Relaxed structures from a DFT study of S substituting for Al at the coincidence interface of RuAl(110) with Ti(0001)

They can include metastable forms and reference structures, such as a clean host or a free molecule. Learned potentials proposed many of the starting structures, and made any amorphous part.

A periodic cell (Al59Ru60STi72), relaxed in r2SCAN with the first 38 atoms held:
192
Lattice="8.9482 4.2182 0 -2.9827 12.6547 0 -0.1492 -0.9537 22.2344" pbc="T T T"
Ti 2.856 1.254 19.24
Ti 2.778 13.701 19.25
Ti -0.05 1.439 19.283
Ti -1.22 3.969 19.327
Ti 4.975 8.47 19.323
Ti 6.72 10.925 19.283
Ti 3.974 11.203 19.319
Ti 5.659 13.474 19.33
Ti 6.041 5.853 19.366
Ti 3.259 6.085 19.406
Ti 0.498 6.358 19.377
Ti 2.273 8.807 19.404
Ti -0.477 9.043 19.405
Ti 7.348 3.346 19.546
Ti 4.458 3.516 19.536
Ti 1.592 3.727 19.467
Ti 1.17 11.446 19.471
Ti -1.696 11.624 19.53
Ru 5.856 7.551 21.419
Ru 5.816 11.782 21.43
Ru -0.094 3.385 21.458
Ru 2.894 3.369 21.535
Ru -0.136 7.584 21.454
Ru 2.866 7.565 21.456
Ru -0.166 11.747 21.544
Ru 2.815 11.728 21.479
Ru -0.139 -0.886 21.566
Ru 5.859 3.344 21.566
Al 1.38 1.241 21.705
Al 4.337 1.221 21.696
Al -1.605 5.46 21.748
Al 4.301 13.88 21.736
Al 4.407 5.44 21.793
Al 7.379 5.45 21.752
Al 1.424 5.458 21.792
Al -1.681 9.682 21.786
Al 1.304 9.677 21.804
Al 4.324 9.673 21.759
Ru 0.033 2.187 1.523
Ru 2.999 2.178 1.506
Al 1.518 4.291 1.517
Al 4.497 4.285 1.542
Al 7.473 4.285 1.549
Ru 0.021 6.395 1.54
Ru 6.007 6.402 1.548
Al -1.49 8.502 1.499
Al 1.504 8.506 1.505
Al 4.5 8.508 1.499
Al 7.489 8.511 1.496
Ru 5.982 10.612 1.533
Al -1.485 12.723 1.542
Al 1.496 12.719 1.519
Al 4.475 12.718 1.495
Ru 2.984 14.822 1.516
Ru 5.956 14.824 1.542
Ru 3.018 6.397 1.561
Ru -0.006 10.61 1.563
Ru 2.995 10.61 1.552
Ru 0.009 0.061 3.637
Al 4.482 2.168 3.646
Ru 0.019 4.282 3.628
Ru 2.996 4.279 3.64
Ru 5.975 4.277 3.639
Ru 0.006 8.492 3.618
Ru 2.994 8.495 3.616
Ru 5.988 8.501 3.616
Ru 0.006 12.714 3.633
Ru 2.988 12.709 3.622
Ru 5.967 12.709 3.614
Al 1.51 2.171 3.651
Al -1.48 6.387 3.663
Al 1.505 6.387 3.672
Al 4.5 6.389 3.671
Al 7.479 6.39 3.66
Al -1.494 10.601 3.673
Al 1.494 10.601 3.676
Al 4.482 10.601 3.67
Al 4.473 14.821 3.661
Al 7.468 4.274 5.741
Al -1.49 8.488 5.719
Al 1.496 8.486 5.721
Al 4.478 8.489 5.711
Al 7.483 8.494 5.739
Al -1.496 12.709 5.739
Al 1.485 12.708 5.724
Al 4.472 12.706 5.717
Ru 0.005 2.18 5.758
Ru 2.997 2.178 5.758
Al 1.508 4.279 5.762
Al 4.478 4.275 5.759
Ru 0 6.375 5.774
Ru 3.002 6.372 5.772
Ru 5.979 6.384 5.768
Ru -0.001 10.596 5.779
Ru 2.981 10.593 5.778
Ru 5.971 10.595 5.772
Ru 2.984 14.822 5.762
Ru 5.967 14.816 5.769
Al 1.494 2.085 7.774
Al 1.503 6.448 7.812
Ru 5.965 8.477 7.825
Ru 2.959 12.697 7.834
Ru 5.959 12.698 7.837
Ru -0.018 0.042 7.893
Al 4.465 2.17 7.851
Ru 5.976 4.271 7.871
Al -1.492 6.368 7.878
Al 4.479 6.362 7.877
Al 7.48 6.389 7.858
Ru -0.006 8.496 7.856
Ru 2.99 8.489 7.857
Al -1.507 10.595 7.893
Al 1.483 10.587 7.902
Al 4.473 10.595 7.888
Ru -0.014 12.691 7.864
Al 4.466 14.804 7.864
Ru 0.09 4.286 7.973
Ru 2.935 4.282 8.013
Al 7.402 8.471 9.821
Al 1.431 12.707 9.85
Al 4.417 12.695 9.822
S 1.56 4.114 9.888
Al 4.626 4.258 9.93
Al 7.464 4.264 9.945
Al -1.533 8.45 9.851
Al 4.478 8.439 9.857
Al 1.495 8.465 9.886
Al -1.529 12.711 9.906
Ru 0.07 2.237 10.053
Ru 2.95 2.207 10.051
Ru 0.015 6.325 10.138
Ru 6.005 6.404 10.093
Ru 2.952 14.768 10.061
Ru 5.931 14.761 10.129
Ru 2.939 6.289 10.167
Ru -0.031 10.566 10.2
Ru 2.967 10.59 10.193
Ru 5.935 10.566 10.165
Ti 0.342 4.721 12.045
Ti 4.41 2.047 12.073
Ti 7.607 6.575 12.089
Ti 4.32 14.52 12.112
Ti 1.533 2.145 12.23
Ti 3.097 4.536 12.243
Ti 4.766 6.801 12.226
Ti -0.728 7.374 12.249
Ti 6.469 9.207 12.238
Ti -1.78 10.055 12.236
Ti 5.481 11.936 12.214
Ti 2.7 12.185 12.228
Ti 3.744 9.535 12.275
Ti 1.008 9.816 12.316
Ti -0.109 12.377 12.27
Ti -0.034 -0.097 12.363
Ti 6.018 4.324 12.419
Ti 2.028 7.099 12.361
Ti 2.947 1.302 14.527
Ti -1.048 4.058 14.518
Ti 5.586 13.506 14.527
Ti 2.778 13.772 14.498
Ti 0.056 1.526 14.557
Ti 4.517 3.615 14.616
Ti 1.722 3.881 14.571
Ti 6.235 5.999 14.578
Ti 3.433 6.141 14.614
Ti 0.559 6.361 14.579
Ti 5.05 8.485 14.591
Ti 2.262 8.747 14.634
Ti -0.538 8.986 14.569
Ti 6.713 10.883 14.568
Ti 3.934 11.135 14.567
Ti 1.137 11.38 14.615
Ti -1.651 11.627 14.619
Ti 7.425 3.389 14.655
Ti 4.36 1.98 16.986
Ti 1.485 2.21 16.996
Ti 7.597 6.639 16.995
Ti 4.804 6.877 17.037
Ti -0.761 7.399 17.008
Ti 6.496 9.26 17.004
Ti 3.701 9.525 17.005
Ti 0.902 9.757 17.048
Ti -1.9 9.963 17.024
Ti 5.355 11.864 16.975
Ti 2.53 12.072 17.009
Ti 4.225 14.401 17.006
Ti -0.115 -0.176 17.093
Ti 5.986 4.271 17.111
Ti 3.16 4.503 17.108
Ti 0.354 4.778 17.05
Ti 2.017 7.134 17.058
Ti -0.279 12.268 17.065

A periodic cell (Al59Ru60STi72), relaxed in r2SCAN with the first 38 atoms held:
192
Lattice="8.9482 4.2182 0 -2.9827 12.6547 0 -0.1492 -0.9537 22.2344" pbc="T T T"
Ti 2.856 1.254 19.24
Ti 2.778 13.701 19.25
Ti -0.05 1.439 19.283
Ti -1.22 3.969 19.327
Ti 4.975 8.47 19.323
Ti 6.72 10.925 19.283
Ti 3.974 11.203 19.319
Ti 5.659 13.474 19.33
Ti 6.041 5.853 19.366
Ti 3.259 6.085 19.406
Ti 0.498 6.358 19.377
Ti 2.273 8.807 19.404
Ti -0.477 9.043 19.405
Ti 7.348 3.346 19.546
Ti 4.458 3.516 19.536
Ti 1.592 3.727 19.467
Ti 1.17 11.446 19.471
Ti -1.696 11.624 19.53
Ru 5.856 7.551 21.419
Ru 5.816 11.782 21.43
Ru -0.094 3.385 21.458
Ru 2.894 3.369 21.535
Ru -0.136 7.584 21.454
Ru 2.866 7.565 21.456
Ru -0.166 11.747 21.544
Ru 2.815 11.728 21.479
Ru -0.139 -0.886 21.566
Ru 5.859 3.344 21.566
Al 1.38 1.241 21.705
Al 4.337 1.221 21.696
Al -1.605 5.46 21.748
Al 4.301 13.88 21.736
Al 4.407 5.44 21.793
Al 7.379 5.45 21.752
Al 1.424 5.458 21.792
Al -1.681 9.682 21.786
Al 1.304 9.677 21.804
Al 4.324 9.673 21.759
Ru 0.043 2.205 1.522
Ru 3.012 2.196 1.506
Al 1.531 4.308 1.517
Al 4.516 4.302 1.543
Ru 0.032 6.414 1.541
Ru 6.017 6.421 1.548
Al -1.479 8.519 1.499
Al 1.518 8.523 1.504
Al 4.514 8.526 1.498
Al 7.5 8.528 1.495
Ru 5.994 10.631 1.534
Al -1.476 12.742 1.544
Al 1.509 12.736 1.52
Al 4.489 12.734 1.495
Ru 2.996 14.84 1.517
Ru 5.966 14.842 1.543
Al 7.484 4.303 1.551
Ru 3.029 6.416 1.561
Ru 0.005 10.629 1.565
Ru 3.006 10.632 1.554
Ru 0.027 0.092 3.645
Al 1.536 2.203 3.647
Ru 0.042 4.313 3.622
Ru 3.025 4.313 3.633
Ru 6.002 4.311 3.649
Ru 0.03 8.529 3.615
Ru 3.019 8.534 3.615
Ru 6.009 8.534 3.616
Ru 0.026 12.745 3.632
Ru 3.015 12.748 3.622
Ru 5.992 12.747 3.619
Al 4.504 2.201 3.65
Al -1.456 6.422 3.667
Al 1.528 6.423 3.671
Al 4.519 6.425 3.669
Al 7.503 6.423 3.661
Al -1.474 10.637 3.676
Al 1.52 10.639 3.677
Al 4.512 10.638 3.671
Al 4.496 14.857 3.667
Al 1.539 4.325 5.729
Al -1.454 8.546 5.724
Al 1.527 8.546 5.72
Al 4.526 8.544 5.713
Al 7.513 8.544 5.72
Al -1.475 12.757 5.749
Al 1.531 12.762 5.715
Al 4.51 12.763 5.725
Ru 0.051 2.203 5.755
Ru 3.025 2.218 5.762
Al 4.526 4.325 5.763
Al 7.491 4.32 5.782
Ru 0.044 6.438 5.774
Ru 3.029 6.436 5.771
Ru 6.004 6.421 5.765
Ru 0.032 10.653 5.778
Ru 3.024 10.652 5.775
Ru 6.012 10.656 5.777
Ru 3.013 14.883 5.773
Ru 6.003 14.876 5.782
Al 1.527 2.215 7.843
Al 7.518 6.516 7.772
Ru 3.041 8.548 7.827
Ru 6.033 8.559 7.836
Ru 0.034 12.769 7.827
Ru 3.008 12.757 7.848
Al 4.503 14.806 7.831
Al 4.523 2.238 7.867
Ru 0.084 4.345 7.865
Ru 3.043 4.34 7.869
Al -1.428 6.44 7.897
Al 4.538 6.433 7.865
Al 1.549 6.456 7.887
Ru 0.034 8.553 7.858
Al 1.527 10.648 7.888
Al -1.46 10.663 7.895
Al 4.522 10.66 7.889
Ru 6.007 12.758 7.859
Ru -0.034 0.091 8.005
Ru 6.084 4.319 8.056
Al 4.588 8.544 9.819
Al 1.575 8.553 9.84
Al 1.492 12.793 9.839
Al 1.571 4.362 9.914
Al 4.406 4.353 9.943
S 7.487 4.538 9.938
Al 7.575 8.543 9.857
Al -1.467 8.559 9.883
Al -1.366 12.779 9.854
Al 4.476 12.765 9.867
Ru 0.019 2.189 10.039
Ru 2.995 2.23 10.053
Ru 6.081 6.44 10.053
Ru 3.081 6.518 10.107
Ru 0.077 6.473 10.184
Ru 3.025 10.646 10.161
Ru 6.025 10.636 10.175
Ru 0.043 10.66 10.183
Ru 3.026 14.878 10.159
Ru 5.966 14.903 10.187
Ti -0.106 -0.149 12.086
Ti 4.39 1.98 12.095
Ti 1.495 2.156 12.061
Ti 4.683 6.683 12.107
Ti 6.056 4.248 12.204
Ti 7.563 6.606 12.209
Ti 1.849 6.934 12.245
Ti 6.308 9.091 12.225
Ti 3.539 9.319 12.214
Ti 2.549 12.038 12.221
Ti 0.181 4.682 12.321
Ti 0.824 9.648 12.268
Ti -1.93 9.956 12.266
Ti 5.319 11.726 12.278
Ti -0.227 12.3 12.279
Ti 4.22 14.326 12.328
Ti 3.1 4.448 12.416
Ti -0.905 7.21 12.353
Ti 2.874 1.288 14.508
Ti 0.046 1.432 14.472
Ti 6.103 5.876 14.516
Ti 2.66 13.621 14.536
Ti 7.379 3.385 14.572
Ti 4.586 3.544 14.587
Ti 1.624 3.741 14.602
Ti -1.178 4.007 14.618
Ti 3.312 6.138 14.606
Ti 0.535 6.311 14.636
Ti 4.97 8.409 14.562
Ti 2.148 8.649 14.605
Ti -0.629 8.934 14.6
Ti 6.631 10.751 14.616
Ti 3.831 11.032 14.563
Ti 1.041 11.271 14.602
Ti -1.804 11.55 14.574
Ti 5.539 13.362 14.583
Ti 4.315 1.955 16.985
Ti 1.443 2.164 16.992
Ti 7.57 6.583 16.984
Ti 4.788 6.845 17.01
Ti -0.804 7.37 17.016
Ti 6.452 9.229 17.032
Ti 3.662 9.483 16.991
Ti 0.876 9.719 17.044
Ti -1.922 9.942 17.033
Ti 5.313 11.832 16.989
Ti 2.498 12.037 17.011
Ti -0.31 12.245 17.047
Ti 4.195 14.395 17.009
Ti -0.144 -0.203 17.065
Ti 5.964 4.24 17.086
Ti 3.139 4.473 17.106
Ti 0.33 4.748 17.084
Ti 1.994 7.113 17.062

A slab (Al59Ru60STi72, net moment 23.7 μB), relaxed in r2SCAN with the first 38 atoms held:
192
Lattice="8.9482 4.2182 0 -2.9827 12.6547 0 0 0 32.91" pbc="T T F"
Ti -0.05 1.439 13.501
Ti 7.728 8.187 13.545
Ti 4.975 8.47 13.54
Ti 6.72 10.925 13.5
Ti 3.974 11.203 13.536
Ti 5.659 13.474 13.548
Ti 2.778 13.701 13.467
Ti -0.127 13.909 13.457
Ti 6.041 5.853 13.583
Ti 3.259 6.085 13.623
Ti 0.498 6.358 13.594
Ti 2.273 8.807 13.621
Ti -0.477 9.043 13.622
Ti 1.592 3.727 13.684
Ti 1.17 11.446 13.688
Ti -1.696 11.624 13.747
Ti 4.458 3.516 13.753
Ti 4.365 16.001 13.763
Ru 5.856 7.551 15.637
Ru 5.816 11.782 15.647
Ru -0.094 3.385 15.675
Ru -0.136 7.584 15.672
Ru 2.866 7.565 15.673
Ru 2.815 11.728 15.696
Ru 5.859 3.344 15.783
Ru 2.894 3.369 15.753
Ru -0.166 11.747 15.761
Ru 5.826 15.987 15.783
Al 1.38 1.241 15.922
Al 1.354 13.876 15.913
Al 4.407 5.44 16.011
Al 7.379 5.45 15.969
Al 1.424 5.458 16.01
Al -1.681 9.682 16.003
Al 1.304 9.677 16.021
Al 4.324 9.673 15.977
Al 7.343 9.678 15.965
Al 4.301 13.88 15.953
S 3.367 13.222 4.829
Ti 1.517 14.53 6.223
Ti 5.201 11.906 6.33
Ti 1.587 2.238 6.503
Ti 3.206 4.492 6.538
Ti 0.365 4.785 6.523
Ti 4.849 6.875 6.5
Ti -0.848 7.376 6.526
Ti 6.453 9.252 6.54
Ti 0.852 9.633 6.549
Ti 5.876 16.778 6.548
Ti 6.054 4.359 6.59
Ti 7.67 6.691 6.56
Ti 2.02 7.101 6.567
Ti 3.674 9.419 6.564
Ti -1.927 9.943 6.596
Ti 2.406 11.965 6.595
Ti -0.33 12.218 6.601
Ti 4.229 14.534 6.61
Ti 0.133 1.493 8.748
Ti 4.573 3.503 8.701
Ti 6.642 10.878 8.699
Ti 3.914 11.065 8.738
Ti 2.729 13.671 8.741
Ti 0.002 13.921 8.65
Ti 1.732 3.835 8.799
Ti 6.204 5.945 8.799
Ti 3.416 6.127 8.761
Ti 0.546 6.394 8.769
Ti 7.873 8.299 8.784
Ti 5.043 8.455 8.798
Ti 2.236 8.738 8.815
Ti -0.568 8.969 8.821
Ti -1.796 11.548 8.849
Ti 5.558 13.39 8.755
Ti 1.026 11.259 8.854
Ti 4.416 16.077 8.885
Ti 1.472 2.197 11.225
Ti 7.583 6.622 11.223
Ti 4.788 6.878 11.247
Ti -0.796 7.382 11.223
Ti 6.475 9.263 11.238
Ti 3.676 9.517 11.242
Ti 5.323 11.849 11.178
Ti 2.509 12.05 11.229
Ti 4.219 14.404 11.239
Ti 1.346 14.631 11.164
Ti 5.953 4.258 11.323
Ti 3.161 4.503 11.314
Ti 0.352 4.775 11.286
Ti 2.003 7.128 11.262
Ti 0.884 9.731 11.281
Ti -1.915 9.954 11.267
Ti -0.307 12.267 11.276
Ti 5.817 16.7 11.319
Al 7.34 7.563 17.949
Ru -0.113 1.239 17.973
Al 1.373 3.343 17.967
Al 4.357 3.336 17.992
Ru -0.124 5.449 17.987
Ru 2.873 5.449 18.011
Ru 5.862 5.454 18
Al -1.636 7.553 17.959
Al 1.361 7.557 17.966
Al 4.355 7.56 17.955
Ru -0.149 9.662 18.009
Ru 2.852 9.665 17.997
Ru 5.838 9.666 17.977
Al -1.626 11.776 17.998
Al 1.358 11.771 17.976
Al 4.332 11.769 17.96
Ru -0.128 13.883 17.955
Ru 2.841 13.873 17.962
Ru 5.812 13.874 17.988
Al 4.348 15.992 18.002
Al 1.367 1.226 20.095
Ru -0.122 3.337 20.08
Ru 2.853 3.338 20.089
Ru 5.838 3.334 20.093
Al 4.359 5.449 20.119
Al 7.34 5.447 20.111
Al 1.366 5.451 20.11
Ru -0.138 7.552 20.087
Ru 2.857 7.557 20.08
Ru 5.845 7.559 20.075
Al -1.63 9.662 20.102
Al 1.356 9.659 20.102
Al 4.348 9.665 20.106
Al 7.332 9.664 20.095
Ru -0.123 11.773 20.1
Ru 2.849 11.771 20.098
Ru 5.832 11.77 20.092
Al 1.355 13.883 20.083
Al 4.333 13.878 20.101
Ru 5.838 15.99 20.096
Ru -0.124 1.228 22.217
Al 1.363 3.337 22.195
Al 4.344 3.338 22.195
Ru -0.128 5.447 22.21
Ru 2.856 5.449 22.22
Ru 5.841 5.448 22.223
Al -1.634 7.556 22.23
Al 1.357 7.555 22.194
Al 4.351 7.559 22.181
Al 7.332 7.555 22.188
Ru -0.131 9.662 22.205
Ru 2.837 9.676 22.201
Ru 5.856 9.678 22.201
Al -1.615 11.773 22.203
Al 1.375 11.772 22.237
Al 4.345 11.773 22.218
Ru -0.128 13.882 22.206
Ru 2.833 13.868 22.199
Ru 5.851 13.868 22.201
Al 4.345 15.989 22.192
Al 4.345 9.613 24.178
Al 4.344 13.933 24.177
Al 1.367 1.225 24.316
Ru -0.127 3.332 24.301
Ru 2.855 3.346 24.301
Ru 5.832 3.336 24.299
Al 4.349 5.448 24.321
Al 7.33 5.446 24.321
Al 1.36 5.45 24.319
Ru -0.139 7.548 24.31
Ru 2.849 7.557 24.291
Ru 5.845 7.558 24.296
Al -1.588 9.673 24.304
Al 1.328 9.653 24.304
Al 7.356 9.654 24.306
Ru -0.119 11.779 24.314
Al 1.334 13.894 24.304
Ru 5.843 15.989 24.298
Ru 2.904 11.772 24.492
Ru 5.784 11.772 24.489
Al 4.339 7.521 26.344
Ru 2.976 9.789 26.291
Ru 5.704 9.781 26.292
Ru 2.986 13.763 26.292
Ru 5.713 13.754 26.291
Al 4.354 16.024 26.349
Ru -0.132 1.25 26.414
Al 1.364 3.337 26.382
Al 4.382 3.276 26.385
Ru -0.101 5.449 26.422
Ru 2.86 5.424 26.414
Ru 5.838 5.446 26.418
Al 1.415 7.599 26.374
Al 7.293 7.615 26.383
Ru -0.129 9.663 26.432
Al -1.671 11.728 26.38
Ru -0.156 13.88 26.42
Al -1.51 7.542 26.476
Al 1.252 11.784 26.48

A slab (Al59Ru60STi72, net moment 21.8 μB), relaxed in r2SCAN with the first 38 atoms held:
192
Lattice="8.9482 4.2182 0 -2.9827 12.6547 0 0 0 32.91" pbc="T T F"
Ti -0.05 1.439 13.501
Ti 7.728 8.187 13.545
Ti 4.975 8.47 13.54
Ti 6.72 10.925 13.5
Ti 3.974 11.203 13.536
Ti 5.659 13.474 13.548
Ti 2.778 13.701 13.467
Ti -0.127 13.909 13.457
Ti 6.041 5.853 13.583
Ti 3.259 6.085 13.623
Ti 0.498 6.358 13.594
Ti 2.273 8.807 13.621
Ti -0.477 9.043 13.622
Ti 1.592 3.727 13.684
Ti 1.17 11.446 13.688
Ti -1.696 11.624 13.747
Ti 4.458 3.516 13.753
Ti 4.365 16.001 13.763
Ru 5.856 7.551 15.637
Ru 5.816 11.782 15.647
Ru -0.094 3.385 15.675
Ru -0.136 7.584 15.672
Ru 2.866 7.565 15.673
Ru 2.815 11.728 15.696
Ru 5.859 3.344 15.783
Ru 2.894 3.369 15.753
Ru -0.166 11.747 15.761
Ru 5.826 15.987 15.783
Al 1.38 1.241 15.922
Al 1.354 13.876 15.913
Al 4.407 5.44 16.011
Al 7.379 5.45 15.969
Al 1.424 5.458 16.01
Al -1.681 9.682 16.003
Al 1.304 9.677 16.021
Al 4.324 9.673 15.977
Al 7.343 9.678 15.965
Al 4.301 13.88 15.953
Ti 1.516 2.203 6.514
Ti 7.644 6.641 6.512
Ti 4.829 6.871 6.531
Ti 2.022 7.117 6.535
Ti -0.787 7.358 6.515
Ti 6.493 9.213 6.527
Ti 3.681 9.445 6.524
Ti 0.881 9.693 6.537
Ti -1.929 9.933 6.521
Ti 5.337 11.81 6.499
Ti 2.51 12.043 6.51
Ti -0.307 12.269 6.54
Ti 4.188 14.391 6.514
Ti 1.356 14.629 6.521
Ti 5.999 4.286 6.556
Ti 3.182 4.533 6.561
Ti 0.365 4.769 6.551
Ti 5.83 16.707 6.558
Ti 6.708 10.835 8.741
Ti 3.888 11.069 8.739
Ti 5.565 13.425 8.744
Ti 2.745 13.656 8.739
Ti 0.077 1.463 8.753
Ti 4.551 3.577 8.814
Ti 1.738 3.796 8.802
Ti 6.203 5.91 8.767
Ti 3.379 6.147 8.788
Ti 0.571 6.382 8.777
Ti 7.866 8.243 8.78
Ti 5.051 8.484 8.781
Ti 2.238 8.721 8.796
Ti -0.573 8.962 8.778
Ti 1.073 11.305 8.781
Ti -1.745 11.531 8.808
Ti -0.086 13.887 8.751
Ti 4.38 15.991 8.817
Ti 1.462 2.196 11.225
Ti 7.579 6.619 11.223
Ti 4.794 6.867 11.242
Ti -0.787 7.389 11.222
Ti 6.478 9.261 11.239
Ti 3.678 9.508 11.232
Ti 5.327 11.847 11.189
Ti 2.502 12.051 11.225
Ti 4.213 14.395 11.231
Ti 1.352 14.631 11.217
Ti 5.974 4.258 11.319
Ti 3.152 4.504 11.322
Ti 0.347 4.776 11.287
Ti 2.004 7.136 11.266
Ti 0.888 9.74 11.263
Ti -1.913 9.944 11.252
Ti -0.303 12.251 11.272
Ti 5.829 16.683 11.3
Al 7.341 7.563 17.949
Al 4.332 11.769 17.949
Ru -0.112 1.239 17.973
Al 1.373 3.343 17.968
Al 4.356 3.337 17.992
Ru -0.124 5.447 17.989
Ru 2.873 5.449 18.011
Ru 5.862 5.454 17.998
Al -1.634 7.553 17.953
Al 1.363 7.557 17.96
Al 4.357 7.56 17.95
Ru -0.149 9.662 18.012
Ru 2.852 9.664 18
Ru 5.838 9.665 17.98
Al -1.628 11.776 17.992
Al 1.356 11.771 17.971
Ru -0.127 13.885 17.956
Ru 2.841 13.875 17.965
Ru 5.813 13.875 17.991
Al 4.346 15.992 17.998
Al 1.371 1.227 20.097
Ru -0.123 3.337 20.082
Ru 2.855 3.337 20.091
Ru 5.839 3.334 20.094
Al 1.363 5.449 20.113
Al 4.359 5.448 20.116
Al 7.34 5.448 20.107
Ru -0.131 7.554 20.075
Ru 2.861 7.556 20.075
Ru 5.844 7.559 20.075
Al -1.629 9.661 20.114
Al 1.357 9.661 20.114
Al 4.349 9.663 20.111
Al 7.332 9.666 20.103
Ru -0.129 11.772 20.088
Ru 2.852 11.771 20.084
Ru 5.83 11.771 20.077
Al 1.356 13.881 20.091
Al 4.333 13.879 20.107
Ru 5.834 15.99 20.091
Ru -0.124 1.231 22.211
Al 1.363 3.338 22.197
Al 4.347 3.339 22.197
Ru -0.13 5.446 22.223
Ru 2.856 5.447 22.215
Ru 5.842 5.448 22.213
Al -1.625 7.555 22.187
Al 1.371 7.554 22.176
Al 4.352 7.558 22.188
Al 7.33 7.555 22.19
Ru -0.13 9.662 22.226
Ru 2.847 9.672 22.215
Ru 5.851 9.673 22.216
Al -1.628 11.774 22.186
Al 1.367 11.773 22.193
Al 4.345 11.773 22.195
Ru -0.126 13.884 22.218
Ru 2.839 13.873 22.213
Ru 5.842 13.872 22.214
Al 4.344 15.989 22.199
Al 4.348 9.592 24.249
Al 4.342 13.954 24.247
Al 1.361 1.232 24.319
Ru -0.131 3.338 24.3
Ru 2.86 3.338 24.301
Ru 5.828 3.345 24.311
Al 1.367 5.443 24.322
Al 7.331 5.444 24.305
Al 4.348 5.45 24.307
Ru 2.852 7.549 24.298
Ru 5.849 7.549 24.307
Ru -0.119 7.555 24.265
Al -1.631 9.655 24.331
Al 1.372 9.671 24.331
Al 7.326 9.673 24.335
Ru -0.137 11.772 24.269
Al 1.366 13.874 24.333
Ru 5.841 15.998 24.304
Ru 2.908 11.772 24.364
Ru 5.781 11.772 24.363
S 4.346 11.773 26.271
Ru -0.161 1.234 26.407
Al 1.364 3.337 26.38
Al 4.372 3.275 26.398
Ru -0.093 5.447 26.416
Ru 2.889 5.44 26.408
Ru 5.84 5.445 26.407
Al -1.475 7.544 26.379
Al 1.409 7.593 26.381
Al 4.348 7.609 26.375
Al 7.304 7.617 26.395
Ru -0.129 9.663 26.41
Ru 2.907 9.797 26.394
Ru 5.783 9.793 26.395
Al -1.664 11.734 26.388
Al 1.219 11.783 26.383
Ru 5.784 13.746 26.395
Ru 2.908 13.751 26.394
Ru -0.163 13.881 26.413
Al 4.345 15.934 26.379
